Relaxed point defects in Ga3BN4 (Cm)

Each is one defect in a periodic cell, named by the atoms that it adds and removes. Nearby atoms may have rearranged, and its site needn't be the most stable one. Unless it was free, the lattice is the bulk crystal's, which may come from another functional.

Ga in place of one N atom (B10Ga31N39, charge +4), loosely relaxed in r2SCAN:
80
Lattice="3.1672 -7.6124 4.6929 3.1672 7.6124 4.6929 -4.7874 0 9.3769" pbc="T T T"
N -0.367 -0.021 1.883
Ga 1.316 3.124 2.562
Ga 1.27 -3.048 2.715
Ga 1.274 -0.013 2.782
N 1.336 1.657 3.881
N 1.406 -1.585 3.974
Ga 3.109 -4.636 4.636
Ga 3.069 1.616 4.691
B 0.173 2.148 4.66
Ga 3.127 4.568 4.677
Ga 3.132 7.596 4.741
Ga -1.28 0.072 4.954
B 0.182 -1.824 5.051
N 0.223 3.181 5.796
N 0.176 -3.234 5.88
N 0.127 -0.566 6.1
N -2.769 0.037 6.241
N 2.817 -4.586 6.457
N 2.845 -1.574 6.502
N 2.71 1.483 6.514
N 2.811 4.552 6.5
Ga 1.823 -6.097 6.899
Ga 1.831 -3.081 6.944
Ga 1.793 -0.09 6.942
Ga 1.823 3.058 6.968
Ga 1.819 6.059 6.955
Ga -1.089 2.92 7.288
Ga -1.152 -3.095 7.387
Ga 4.41 -1.453 7.476
Ga -1.158 -0.169 7.529
Ga 4.31 1.538 7.506
N 4.523 -3.017 8.55
N -1.061 1.431 8.551
N 4.467 3.043 8.62
N -1.062 4.459 8.575
N -1.121 -1.644 8.686
N 4.478 0.026 8.676
N 1.988 -5.865 8.862
N 1.819 -3.008 8.892
N 1.829 -0.027 8.909
N 1.81 3.014 8.917
N 1.908 5.971 8.895
Ga 0.712 -4.517 9.351
Ga 0.728 -1.516 9.385
Ga 0.755 1.478 9.358
Ga 0.761 4.526 9.387
B 3.263 -2.947 9.584
B 3.241 0.001 9.636
B -2.312 1.411 9.612
B 3.248 3.027 9.641
B -2.327 -1.654 9.672
N -2.178 2.944 10.443
N 3.365 -1.554 10.53
N -2.241 -3.073 10.566
N -2.224 0.022 10.624
N 3.346 1.471 10.569
N 0.402 -4.577 11.174
N 0.384 -1.508 11.245
N 0.42 1.504 11.21
N 0.331 4.62 11.198
Ga -0.603 -6.074 11.627
Ga -0.604 -3.057 11.605
Ga -0.574 3.036 11.62
Ga -0.598 0.022 11.685
Ga -0.567 6.156 11.77
Ga 2.073 -1.69 11.951
Ga 2.081 1.564 12.011
N 2.076 2.977 13.309
N -0.561 -6.165 13.557
N -0.495 -3.167 13.571
N -0.587 3.064 13.565
N -0.605 0.073 13.708
N -0.558 6.089 13.657
B 0.861 -3.55 14.051
Ga -1.551 -1.589 14.073
Ga 2.409 -0.373 14.051
B 0.799 3.064 14.322
B 0.4 0.298 14.784
N 0.859 1.67 15.279
N 0.978 -0.918 15.467

Ga in place of one N atom (B10Ga31N39, charge +6), loosely relaxed in r2SCAN:
80
Lattice="3.1672 -7.6124 4.6929 3.1672 7.6124 4.6929 -4.7874 0 9.3769" pbc="T T T"
Ga 1.212 0.067 2.367
Ga 1.312 -3.158 2.551
Ga 1.263 3.067 2.668
N 1.313 -1.653 3.939
N 1.371 1.504 3.89
Ga 0.127 -0.126 4.503
Ga 3.112 4.608 4.63
Ga 3.109 -4.616 4.663
B 0.103 -2.276 4.683
B 0.133 1.901 5.173
N 0.183 -3.252 5.803
N 0.187 3.258 5.849
N 0.243 0.654 6.164
N 2.788 -4.62 6.493
N 2.735 -1.489 6.492
N -2.636 -0.034 6.508
N 2.89 1.618 6.474
N 2.807 4.647 6.466
Ga 1.795 -6.112 6.928
Ga 1.831 -3.065 6.938
Ga 1.857 3.101 6.944
Ga 1.837 6.167 6.858
Ga 1.901 0.124 7.022
Ga -1.141 -2.982 7.296
Ga -1.143 3.01 7.339
Ga 4.333 -1.445 7.51
Ga -1.081 0.08 7.474
Ga 4.416 1.435 7.505
N -1.034 -1.502 8.548
N 4.488 -3.033 8.571
N -1.09 1.568 8.635
N 4.509 3.015 8.568
N 4.456 -0.007 8.779
N 1.853 -6.14 8.892
N 1.827 -3.052 8.883
N 1.842 0.012 8.938
N 1.821 3.015 8.882
N 1.957 5.987 8.888
Ga 0.711 -4.535 9.336
Ga 0.765 -1.516 9.345
Ga 6.279 -0.008 9.417
Ga 0.73 1.506 9.373
Ga 0.669 4.48 9.35
B 3.25 -3.027 9.6
B -2.284 -1.448 9.559
B -2.298 1.498 9.596
B 3.249 2.917 9.611
B 3.218 0.002 9.721
N -2.189 -2.977 10.453
N -2.177 -0.014 10.49
N -2.239 2.984 10.504
N 3.333 -1.451 10.614
N 3.329 1.487 10.593
N 0.35 -4.643 11.156
N 0.397 -1.546 11.171
N 0.38 1.526 11.197
N 0.339 4.608 11.159
Ga -0.568 -3.066 11.572
Ga -0.563 -0.019 11.617
Ga -0.599 3.046 11.581
Ga -0.527 -6.192 11.697
Ga -0.545 6.153 11.685
Ga 2.01 -1.543 12.091
Ga 2 1.545 12.094
N 2.04 -3.102 13.299
N 2.074 -0.009 13.289
N 2.07 3.123 13.262
N -0.578 -6.137 13.634
N -0.534 -3.146 13.572
N -0.55 -0.026 13.561
N -0.514 3.144 13.559
N -0.566 6.137 13.617
Ga -1.527 1.535 14.042
B 0.854 3.529 14.042
B 0.828 -3.524 14.085
Ga -1.547 -1.563 14.081
Ga 3.787 0.033 14.089
B 0.844 -0.023 14.263
N 0.945 -0.809 15.632
N 0.97 0.751 15.629

Ga in place of one N atom (B10Ga31N39, charge -2), loosely relaxed in r2SCAN:
80
Lattice="3.1672 -7.6124 4.6929 3.1672 7.6124 4.6929 -4.7874 0 9.3769" pbc="T T T"
N -0.384 0.016 1.878
Ga 1.372 3.337 2.539
Ga 1.269 -3.008 2.734
Ga 1.298 0.077 2.789
N 1.264 1.796 3.875
N 1.431 -1.528 3.98
Ga 3.059 -4.603 4.63
B 0.13 2.234 4.674
Ga 3.044 4.555 4.663
Ga -1.492 0.077 4.753
B 0.175 -1.771 5.026
N 0.169 -3.192 5.882
N 0.165 3.208 5.862
N 0.064 -0.496 6.019
N -2.882 0.036 6.153
N 2.697 1.457 6.39
N 2.823 -4.527 6.475
N 2.793 4.572 6.51
N 2.74 -1.551 6.574
Ga 1.801 -6.037 6.902
Ga 1.715 -0.055 6.942
Ga 1.817 3.037 6.92
Ga 1.773 6.088 6.947
Ga 1.78 -3.061 6.995
Ga -1.148 -3.069 7.399
Ga -1.233 -0.153 7.399
Ga 4.311 1.518 7.429
Ga -1.135 3.031 7.373
Ga 4.404 -1.401 7.474
N -1.1 1.417 8.462
N -1.157 -1.573 8.641
N 4.398 3.052 8.616
N -1.08 4.506 8.621
N 4.371 -2.912 8.712
N 4.356 0.088 8.786
N 1.955 -5.779 8.87
N 1.76 0.02 8.939
N 1.767 3.008 8.885
N 1.981 5.936 8.879
N 1.725 -2.935 8.968
Ga 0.654 -4.473 9.385
Ga 6.226 -0.027 9.378
Ga 0.67 1.509 9.387
Ga 0.737 4.567 9.358
Ga 0.634 -1.436 9.481
B -2.398 -1.505 9.644
B -2.368 1.36 9.563
B 3.194 -2.855 9.678
B 3.162 0.052 9.687
B 3.223 3.019 9.67
N -2.305 -0.052 10.419
N -2.198 2.665 10.392
N -2.267 -2.924 10.562
N 3.252 -1.514 10.632
N 3.287 1.627 10.608
N 0.38 -4.522 11.211
N 0.402 4.609 11.183
N 0.395 1.499 11.252
N 0.298 -1.372 11.367
Ga -0.686 -6.013 11.616
Ga -0.628 3.067 11.594
Ga -0.844 5.992 11.633
Ga -0.635 -2.993 11.668
Ga -0.853 0.144 11.754
Ga 2.062 1.536 12.126
Ga 2.015 -1.505 12.175
N 2.875 0.025 13.05
N 2.041 3.063 13.33
N -0.641 -6.159 13.517
N -0.576 -3.145 13.591
N -0.618 3.067 13.574
N -0.636 6.066 13.578
Ga -1.677 1.45 13.867
Ga -1.45 -1.484 14.159
B 0.842 -3.425 14.384
B 2.454 -0.113 14.402
B 0.785 3.185 14.397
Ga 0.512 -0.124 14.935
N 0.836 2.032 15.434
N 0.812 -2.688 15.71

Ga in place of one N atom (B10Ga31N39, charge -4), loosely relaxed in r2SCAN:
80
Lattice="3.1672 -7.6124 4.6929 3.1672 7.6124 4.6929 -4.7874 0 9.3769" pbc="T T T"
Ga 1.547 0.191 2.353
Ga 1.295 3.211 2.746
Ga 1.252 -3.201 2.796
N 1.396 1.844 4.009
Ga 0.242 -0.419 4.199
N 1.395 -2.066 4.321
Ga 3.187 -1.537 4.743
Ga 3.154 1.578 4.677
Ga 3.174 4.656 4.738
Ga 3.117 -7.544 4.873
B 0.212 1.921 5.031
B 0.315 -2.449 5.264
N -0.788 -1.599 5.365
N 0.382 0.668 5.929
N 0.191 3.337 5.891
N 0.268 -3.664 6.101
N -2.765 0.005 6.294
N 2.855 -4.726 6.516
N 2.886 1.694 6.538
N 2.739 -1.512 6.587
N 2.788 4.833 6.595
Ga 1.969 -6.454 6.881
Ga 1.927 -3.187 7.028
Ga -1.019 -0.093 6.964
Ga 1.899 0.154 6.973
Ga 1.834 3.206 6.992
Ga 1.537 6.242 7.129
Ga -1.19 -3.166 7.345
Ga -1.127 3.154 7.35
Ga 4.449 -1.459 7.428
Ga 4.516 1.481 7.418
N -1.051 1.536 8.335
N -1.062 -1.537 8.36
N 4.479 -2.899 8.68
N 4.458 -0.004 8.651
N 4.509 2.862 8.707
N 1.905 -6.02 8.881
N 1.779 -2.996 8.917
N 1.745 0.043 8.891
N 1.826 3.039 8.942
B -2.297 1.176 9.049
B -2.32 -1.11 9.094
Ga 0.82 4.757 9.239
Ga 0.73 -4.573 9.289
Ga 0.658 -1.475 9.335
Ga 0.635 1.562 9.333
B 3.234 -2.882 9.684
B 3.176 -0.02 9.653
B 3.313 2.728 9.747
N -2.127 0.042 9.916
N 3.202 -1.468 10.514
N 3.283 1.347 10.562
N -2.258 3.498 10.74
N -2.275 -3.525 10.8
N 0.423 -4.542 11.121
N 0.38 4.561 11.101
N 0.226 -1.487 11.163
N 0.249 1.507 11.173
Ga -0.576 -6.087 11.461
Ga -0.609 6.106 11.495
Ga -0.648 -3.091 11.642
Ga -0.65 3.105 11.624
Ga -0.841 0.009 11.716
Ga 1.94 1.494 12.046
Ga 1.906 -1.523 12.088
N 1.994 -3.023 13.314
N 1.976 0.014 13.252
N 2.044 2.992 13.315
N -0.553 -6.099 13.385
N -0.59 6.168 13.457
N -0.575 -3.05 13.609
N -0.569 3.107 13.614
N -0.574 0.019 13.714
Ga 3.875 -0.043 13.801
Ga -1.584 -4.606 14.065
B 0.83 -3.039 14.356
B 0.816 0.021 14.378
B 0.829 2.98 14.413
N 0.931 1.424 15.229
N 0.899 -1.37 15.265

Ga in place of one N atom (B10Ga31N39, charge +3, atomic moments summing to 0.7 μB), loosely relaxed in r2SCAN:
80
Lattice="3.1672 -7.6124 4.6929 3.1672 7.6124 4.6929 -4.7874 0 9.3769" pbc="T T T"
N -0.367 -0.021 1.88
Ga 1.315 3.117 2.562
Ga 1.268 -3.046 2.719
Ga 1.278 -0.017 2.781
N 1.336 1.653 3.882
N 1.423 -1.585 3.975
Ga 3.103 -4.642 4.635
Ga 3.07 1.621 4.697
B 0.172 2.145 4.657
Ga 3.128 4.581 4.666
Ga -1.288 0.063 4.945
B 0.188 -1.828 5.048
N 0.224 3.172 5.791
N 0.178 -3.231 5.888
N 0.132 -0.564 6.094
N -2.763 0.05 6.225
N 2.813 -4.592 6.458
N 2.847 -1.572 6.503
N 2.7 1.485 6.518
N 2.812 4.553 6.493
Ga 1.805 -6.099 6.898
Ga 1.833 -3.081 6.944
Ga 1.79 -0.09 6.949
Ga 1.818 3.062 6.973
Ga 1.812 6.058 6.955
Ga -1.098 2.875 7.275
Ga -1.162 -3.089 7.382
Ga 4.418 -1.439 7.466
Ga -1.162 -0.178 7.518
Ga 4.308 1.548 7.502
N 4.524 -3.014 8.539
N -1.057 1.402 8.556
N 4.457 3.047 8.632
N -1.076 4.342 8.558
N -1.116 -1.637 8.688
N 4.473 0.034 8.679
N 1.988 -5.864 8.859
N 1.818 -3.009 8.889
N 1.826 -0.026 8.914
N 1.804 3.023 8.922
N 1.947 5.957 8.897
Ga 0.697 -4.516 9.34
Ga 0.733 -1.518 9.402
Ga 6.298 -0.017 9.426
Ga 0.762 1.483 9.377
Ga 0.734 4.544 9.373
B 3.26 -2.941 9.582
B 3.233 0.002 9.648
B -2.307 1.395 9.614
B -2.324 -1.638 9.671
B 3.237 3.024 9.657
N 3.361 -1.57 10.525
N -2.184 2.913 10.454
N -2.245 -3.047 10.574
N -2.219 0.009 10.622
N 3.323 1.475 10.589
N 0.395 -4.583 11.163
N 0.434 1.509 11.226
N 0.322 4.624 11.188
N 0.41 -1.516 11.262
Ga -0.616 -6.079 11.607
Ga -0.596 -3.057 11.608
Ga -0.566 3.034 11.622
Ga -0.579 0.019 11.687
Ga -0.569 6.176 11.722
Ga 2.102 -1.723 12.017
Ga 2.076 1.508 12.123
N 2.057 3.039 13.317
N -0.56 -6.168 13.55
N -0.494 -3.178 13.576
N -0.592 3.075 13.568
N -0.554 6.098 13.631
N -0.605 0.088 13.705
Ga 2.414 -0.318 13.942
B 0.866 -3.602 14.041
Ga -1.529 -1.582 14.077
B 0.801 3.098 14.333
B 0.443 0.335 14.759
N 0.831 1.719 15.31
N 0.979 -0.883 15.461

Ga in place of one N atom (B10Ga31N39, charge +5, atomic moments summing to 0.8 μB), loosely relaxed in r2SCAN:
80
Lattice="3.1672 -7.6124 4.6929 3.1672 7.6124 4.6929 -4.7874 0 9.3769" pbc="T T T"
Ga 1.215 0.185 2.29
Ga 1.299 -3.125 2.592
Ga 1.26 3.101 2.678
N 1.423 1.641 3.968
N 1.357 -1.807 4.078
Ga 0.286 -0.155 4.369
Ga 3.108 4.622 4.645
Ga 3.104 -4.62 4.664
B 0.115 -2.308 4.758
B 0.174 1.895 5.13
N 0.154 -3.302 5.862
N 0.183 3.256 5.858
N 0.259 0.604 6.081
N 2.786 -4.653 6.496
N 2.736 -1.508 6.517
N -2.637 -0.029 6.49
N 2.885 1.623 6.493
N 2.801 4.675 6.48
Ga 1.816 6.212 6.845
Ga 1.785 -6.182 6.896
Ga 1.853 3.118 6.947
Ga 1.827 -3.095 6.951
Ga 1.89 0.117 7.001
Ga -1.157 -2.996 7.317
Ga -1.14 3.018 7.321
Ga -1.056 0.075 7.417
Ga 4.329 -1.441 7.512
Ga 4.41 1.44 7.508
N -1.046 -1.494 8.536
N 4.487 -3.006 8.581
N -1.085 1.564 8.598
N 4.501 2.998 8.579
N 4.422 -0.005 8.761
N 1.871 -6.125 8.87
N 1.814 -3.052 8.89
N 1.809 0.01 8.922
N 1.809 3.012 8.886
N 1.982 5.982 8.908
Ga 0.725 -4.56 9.325
Ga 0.748 -1.523 9.344
Ga 0.679 4.495 9.347
Ga 6.229 -0.003 9.428
Ga 0.716 1.51 9.372
B -2.289 -1.419 9.548
B 3.237 -2.994 9.629
B -2.288 1.48 9.564
B 3.228 2.887 9.633
B 3.182 -0.004 9.697
N -2.2 -2.961 10.467
N -2.153 0.018 10.452
N -2.235 2.986 10.499
N 3.294 -1.497 10.585
N 3.291 1.482 10.58
N 0.345 -4.638 11.15
N 0.382 -1.54 11.176
N 0.372 1.532 11.204
N 0.329 4.614 11.16
Ga -0.576 -3.067 11.573
Ga -0.573 -0.013 11.627
Ga -0.605 3.054 11.588
Ga -0.525 -6.194 11.685
Ga -0.544 6.167 11.687
Ga 2.003 -1.544 12.089
Ga 1.997 1.54 12.106
N 2.043 -3.104 13.297
N 2.093 -0.016 13.296
N 2.061 3.118 13.285
N -0.585 -6.146 13.623
N -0.524 -3.157 13.574
N -0.56 -0.026 13.572
N -0.509 3.164 13.569
N -0.578 6.157 13.62
B 0.836 -3.533 14.083
Ga -1.543 -1.589 14.107
Ga 3.865 0.009 14.066
Ga -1.515 1.562 14.065
B 0.852 3.544 14.06
B 0.852 -0.026 14.263
N 0.944 -0.806 15.633
N 0.967 0.753 15.626

Ga in place of one N atom (B10Ga31N39, charge -1, atomic moments summing to 0.6 μB), loosely relaxed in r2SCAN:
80
Lattice="3.1672 -7.6124 4.6929 3.1672 7.6124 4.6929 -4.7874 0 9.3769" pbc="T T T"
N -0.393 0.011 1.873
Ga 1.363 3.292 2.569
Ga 1.263 -3.003 2.729
Ga 1.282 0.07 2.786
N 1.254 1.764 3.89
N 1.408 -1.523 3.978
Ga 3.067 -4.575 4.642
B 0.116 2.206 4.695
Ga 3.048 4.562 4.661
Ga -1.542 0.053 4.763
B 0.157 -1.774 5.028
N 0.171 -3.199 5.883
N 0.154 3.197 5.869
N 0.041 -0.494 6.024
N -2.977 -0.012 6.165
N 2.686 1.46 6.392
N 2.823 -4.533 6.486
N 2.792 4.569 6.503
N 2.712 -1.557 6.569
Ga 1.802 -6.043 6.911
Ga 1.701 -0.049 6.934
Ga 1.807 3.041 6.917
Ga 1.775 6.081 6.944
Ga 1.77 -3.075 7.001
Ga -1.119 -3.082 7.415
Ga 4.373 -1.464 7.448
Ga -1.225 -0.139 7.419
Ga 4.288 1.557 7.432
Ga -1.142 3.042 7.393
N -1.109 1.433 8.49
N -1.157 -1.57 8.65
N 4.411 3.067 8.618
N -1.078 4.531 8.632
N 4.373 -2.946 8.702
N 4.401 0.063 8.704
N 1.941 -5.804 8.889
N 1.776 0.013 8.922
N 1.777 3.001 8.878
N 1.971 5.927 8.881
N 1.725 -2.95 8.969
Ga 0.653 -4.483 9.401
Ga 6.246 -0.01 9.39
Ga 0.687 1.502 9.382
Ga 0.745 4.549 9.355
Ga 0.65 -1.44 9.476
B 3.188 0.041 9.642
B -2.365 1.402 9.587
B 3.193 -2.878 9.671
B -2.386 -1.501 9.656
B 3.231 3.018 9.662
N -2.311 -0.031 10.443
N -2.199 2.735 10.428
N -2.263 -2.923 10.569
N 3.272 -1.523 10.601
N 3.312 1.599 10.57
N 0.374 -4.523 11.228
N 0.41 1.481 11.243
N 0.444 4.548 11.184
N 0.315 -1.377 11.359
Ga -0.689 -6.007 11.629
Ga -0.603 3.034 11.611
Ga -0.628 -2.983 11.68
Ga -0.835 0.132 11.749
Ga -0.717 5.941 11.651
Ga 2.039 -1.508 12.143
Ga 2.083 1.534 12.098
N 2.885 0.023 13.032
N 2.046 3.044 13.337
N -0.637 -6.13 13.536
N -0.572 -3.093 13.619
N -0.615 3.069 13.579
N -0.632 6.083 13.576
Ga -1.687 1.459 13.878
Ga -1.522 -1.471 14.152
B 0.852 -3.342 14.403
B 2.398 -0.088 14.359
B 0.785 3.177 14.399
Ga 0.445 -0.053 14.807
N 0.823 2.012 15.444
N 0.863 -2.554 15.73

Ga in place of one N atom (B10Ga31N39, charge -3, atomic moments summing to 0.6 μB), loosely relaxed in r2SCAN:
80
Lattice="3.1672 -7.6124 4.6929 3.1672 7.6124 4.6929 -4.7874 0 9.3769" pbc="T T T"
Ga 1.579 0.191 2.404
Ga 1.312 3.217 2.734
Ga 1.246 -3.197 2.801
N 1.396 1.827 3.985
Ga 0.215 -0.445 4.179
N 1.388 -2.068 4.343
Ga 3.192 -1.547 4.741
Ga 3.153 1.572 4.684
Ga 3.177 4.647 4.744
Ga 3.08 -7.536 4.853
B 0.215 1.898 5.012
B 0.278 -2.466 5.24
N -0.871 -1.65 5.246
N 0.36 0.627 5.902
N 0.192 3.313 5.874
N 0.246 -3.652 6.108
N -2.765 0.004 6.291
N 2.87 -4.684 6.499
N 2.871 1.684 6.538
N 2.743 -1.509 6.583
N 2.773 4.816 6.602
Ga 1.959 -6.354 6.839
Ga 1.916 -3.167 7.02
Ga -1.039 -0.04 6.999
Ga 1.89 0.144 6.964
Ga 1.827 3.19 6.986
Ga 1.6 6.304 7.03
Ga -1.189 -3.163 7.397
Ga 4.45 -1.464 7.421
Ga 4.505 1.488 7.414
Ga -1.115 3.159 7.352
N -1.068 -1.505 8.37
N -1.064 1.541 8.352
N 4.448 -0.001 8.634
N 4.489 -2.905 8.673
N 4.502 2.866 8.711
N 1.888 -6.047 8.836
N 1.781 -3.007 8.912
N 1.744 0.042 8.885
N 1.811 3.028 8.94
B -2.333 -1.093 9.115
B -2.315 1.194 9.074
Ga 0.738 -4.584 9.294
Ga 0.667 -1.481 9.331
Ga 0.629 1.547 9.344
Ga 0.819 4.691 9.33
B 3.174 -0.024 9.633
B 3.24 -2.893 9.667
B 3.308 2.733 9.747
N -2.167 0.06 9.952
N 3.221 -1.472 10.493
N 3.286 1.346 10.568
N -2.237 3.494 10.725
N -2.272 -3.526 10.814
N 0.436 -4.549 11.128
N 0.25 -1.493 11.159
N 0.254 1.505 11.182
N 0.375 4.558 11.169
Ga -0.579 -6.087 11.463
Ga -0.608 6.115 11.519
Ga -0.635 -3.089 11.635
Ga -0.808 -0.006 11.727
Ga -0.652 3.094 11.651
Ga 1.936 -1.505 12.068
Ga 1.94 1.501 12.06
N 2.067 -2.995 13.311
N 1.978 0.014 13.254
N 2.049 2.988 13.338
N -0.572 -6.099 13.393
N -0.602 6.181 13.483
N -0.534 -3.038 13.599
N -0.57 3.098 13.633
N -0.575 0.014 13.716
Ga 3.875 -0.06 13.795
Ga -1.573 -4.579 14.046
B 0.863 -3.005 14.375
B 0.82 0.018 14.375
B 0.829 2.969 14.431
N 0.928 1.421 15.234
N 0.911 -1.383 15.26

Ga in place of one N atom (B10Ga31N39, charge -5, atomic moments summing to 0.6 μB), loosely relaxed in r2SCAN:
80
Lattice="3.1672 -7.6124 4.6929 3.1672 7.6124 4.6929 -4.7874 0 9.3769" pbc="T T T"
Ga -0.065 0.016 0.169
Ga 1.269 -3.137 2.773
Ga 1.298 3.087 2.752
Ga 0.336 -0.313 4.152
N 1.369 1.894 4.182
N 1.379 -2.022 4.322
Ga 3.176 -1.533 4.728
Ga 3.147 1.569 4.685
Ga 3.149 4.63 4.719
B 0.21 1.951 5.136
B 0.293 -2.396 5.241
N -0.801 -1.536 5.313
N 0.366 0.68 6.004
N 0.156 3.365 5.954
N 0.26 -3.625 6.073
N -2.779 -0.003 6.313
N 2.835 -4.729 6.526
N 2.735 -1.516 6.58
N 2.898 1.687 6.554
N 2.782 4.816 6.584
Ga 2.021 -6.48 6.902
Ga 1.921 -3.186 7.026
Ga -1.03 -0.12 6.968
Ga 1.906 0.152 6.989
Ga 1.836 3.196 6.993
Ga 1.562 6.256 7.101
Ga -1.187 -3.2 7.328
Ga 4.441 -1.491 7.424
Ga 4.525 1.495 7.424
Ga -1.159 3.17 7.392
N -1.049 -1.58 8.334
N -1.065 1.548 8.363
N 4.447 -0.009 8.624
N 4.457 -2.932 8.672
N 4.52 2.895 8.692
N 1.888 -6.022 8.922
N 1.773 -3 8.92
N 1.743 0.038 8.899
N 1.829 3.041 8.937
B -2.305 1.142 9.049
B -2.322 -1.18 9.056
Ga 0.827 4.764 9.221
Ga 0.725 -4.576 9.305
Ga 0.654 -1.48 9.338
Ga 0.637 1.561 9.332
B 3.181 -0.015 9.646
B 3.229 -2.883 9.692
B 3.323 2.748 9.735
N -2.116 -0.031 9.855
N 3.207 -1.459 10.505
N 3.298 1.36 10.548
N -2.271 -3.522 10.773
N -2.265 3.565 10.776
N 0.405 -4.532 11.137
N 0.389 4.54 11.078
N 0.236 -1.478 11.168
N 0.268 1.501 11.171
Ga -0.578 -6.089 11.469
Ga -0.613 6.079 11.472
Ga -0.662 -3.069 11.645
Ga -3.208 0.235 11.57
Ga -0.66 3.087 11.613
Ga -0.856 0.02 11.73
Ga 1.963 1.48 12.037
Ga 1.92 -1.515 12.086
N 1.983 -2.998 13.331
N 1.996 0.013 13.258
N 2.048 2.977 13.308
N -0.56 -6.118 13.392
N -0.591 6.115 13.415
N -0.583 -3.05 13.617
N -0.568 3.09 13.607
N -0.568 0.019 13.719
Ga 3.916 -0.061 13.822
Ga -1.578 -4.618 14.077
B 0.821 -2.999 14.379
B 0.82 0.024 14.378
B 0.83 2.967 14.406
N 0.936 1.428 15.226
N 0.893 -1.361 15.258

Ga in place of one B atom (B9Ga31N40, charge -2), loosely relaxed in r2SCAN:
80
Lattice="3.1672 -7.6124 4.6929 3.1672 7.6124 4.6929 -4.7874 0 9.3769" pbc="T T T"
N -0.368 0 1.796
Ga 1.313 -3.008 2.698
Ga 1.284 0 2.701
Ga 1.314 3.009 2.697
N 1.359 -4.493 3.916
N 1.346 -1.497 3.923
N 1.347 1.498 3.922
N 1.359 4.493 3.915
Ga 3.161 -4.553 4.683
Ga 3.152 -1.52 4.695
Ga 3.152 1.522 4.695
Ga 3.161 4.555 4.683
B 0.09 -1.479 4.954
B 0.09 1.482 4.954
N 0.189 -2.894 5.846
N 0.173 0 5.848
N 0.19 2.892 5.846
N 2.847 -4.559 6.509
N 2.816 -1.517 6.529
N -2.758 0.001 6.51
N 2.816 1.518 6.529
N 2.846 4.56 6.509
Ga 1.788 -6.067 6.948
Ga 1.822 -3.053 6.938
Ga 1.792 0.001 6.923
Ga 1.822 3.054 6.939
Ga 1.786 6.068 6.948
Ga -1.101 -3.074 7.378
Ga 4.457 -1.553 7.439
Ga -1.103 -0.001 7.41
Ga 4.457 1.553 7.439
Ga -1.1 3.076 7.378
N 4.686 0 8.531
N -1.07 -1.553 8.598
N -1.071 1.553 8.597
N 1.618 0 8.807
N 1.847 -6.101 8.909
N 1.829 -3.107 8.884
N 1.83 3.107 8.885
N 1.847 6.102 8.91
Ga 0.737 -4.599 9.351
Ga 0.744 -1.573 9.363
Ga -4.708 0.001 9.36
Ga 0.744 1.574 9.361
Ga 0.738 4.599 9.351
B -2.28 -1.588 9.605
B -2.28 1.589 9.603
B 3.284 -3.236 9.67
B 3.284 3.237 9.673
Ga 3.231 -0.001 9.982
N -2.189 -3.007 10.565
N -2.205 -0.002 10.582
N -2.188 3.006 10.564
N 3.368 -2.069 10.659
N 3.369 2.069 10.663
N 0.416 -4.556 11.189
N 0.428 -1.514 11.201
N 0.427 1.515 11.2
N 0.416 4.557 11.189
Ga -0.577 -6.079 11.631
Ga -0.558 -3.028 11.639
Ga -0.571 0 11.627
Ga -0.557 3.03 11.639
Ga -0.576 6.08 11.632
Ga 2.115 -1.453 12.063
Ga 2.112 1.454 12.063
N 2.09 -3.024 13.308
N 2.089 3.025 13.308
N 2.044 0.001 13.423
N -0.526 -6.06 13.591
N -0.546 -3.031 13.597
N -0.561 0.001 13.613
N -0.547 3.033 13.597
N -0.526 6.061 13.592
Ga 3.908 0.001 14.036
B 0.88 -3.008 14.306
B 0.838 0.002 14.322
B 0.88 3.011 14.306
N 0.943 -1.596 15.292
N 0.942 1.597 15.292

Ga in place of one B atom (B9Ga31N40, charge -1, atomic moments summing to 0.6 μB), loosely relaxed in r2SCAN:
80
Lattice="3.1672 -7.6124 4.6929 3.1672 7.6124 4.6929 -4.7874 0 9.3769" pbc="T T T"
N -0.388 0.001 1.798
Ga 1.308 -3.024 2.713
Ga 1.274 0 2.71
Ga 1.309 3.025 2.712
N 1.354 -4.524 3.926
N 1.339 -1.505 3.929
N 1.339 1.506 3.928
N 1.355 4.525 3.925
Ga 3.162 -4.556 4.688
Ga 3.156 -1.52 4.689
Ga 3.156 1.521 4.689
Ga 3.162 4.557 4.688
B 0.092 -1.495 4.954
B 0.092 1.498 4.953
N 0.189 -2.937 5.865
N 0.167 0 5.861
N 0.189 2.936 5.864
N 2.843 -4.548 6.515
N 2.818 -1.514 6.522
N -2.763 0.001 6.512
N 2.818 1.514 6.522
N 2.842 4.549 6.516
Ga 1.79 0 6.913
Ga 1.82 -6.051 6.969
Ga 1.826 -3.04 6.95
Ga 1.825 3.041 6.95
Ga 1.819 6.052 6.97
Ga -1.107 -3.052 7.388
Ga 4.475 -1.554 7.399
Ga -1.11 0 7.419
Ga 4.475 1.554 7.399
Ga -1.107 3.053 7.388
N 4.717 0 8.482
N -1.078 -1.546 8.61
N -1.077 1.546 8.609
N 1.617 0 8.802
N 1.844 -6.093 8.915
N 1.837 -3.081 8.901
N 1.836 3.082 8.901
N 1.845 6.095 8.917
Ga 0.748 -4.581 9.362
Ga 0.728 -1.564 9.363
Ga -4.7 0.001 9.361
Ga 0.729 1.564 9.362
Ga 0.748 4.583 9.362
B -2.291 -1.587 9.614
B -2.291 1.588 9.612
B 3.278 -3.173 9.672
B 3.278 3.175 9.674
Ga 3.276 0 9.839
N -2.199 -3.012 10.573
N -2.219 -0.002 10.589
N -2.198 3.011 10.572
N 3.367 -1.944 10.672
N 3.366 1.944 10.672
N 0.415 -4.557 11.194
N 0.421 -1.517 11.201
N 0.42 1.518 11.2
N 0.415 4.558 11.194
Ga -0.577 -6.078 11.633
Ga -0.57 -3.035 11.638
Ga -0.58 0 11.622
Ga -0.57 3.036 11.638
Ga -0.576 6.08 11.633
Ga 2.074 -1.519 12.096
Ga 2.073 1.52 12.096
N 2.097 -3.048 13.313
N 2.096 3.049 13.313
N 2.081 0.001 13.351
N -0.529 -6.059 13.595
N -0.547 -3.034 13.595
N -0.552 0.001 13.599
N -0.547 3.036 13.595
N -0.53 6.061 13.596
Ga 3.924 0.001 14.055
B 0.878 -3.012 14.305
B 0.853 0.001 14.284
B 0.878 3.014 14.305
N 0.959 -1.591 15.258
N 0.959 1.591 15.258
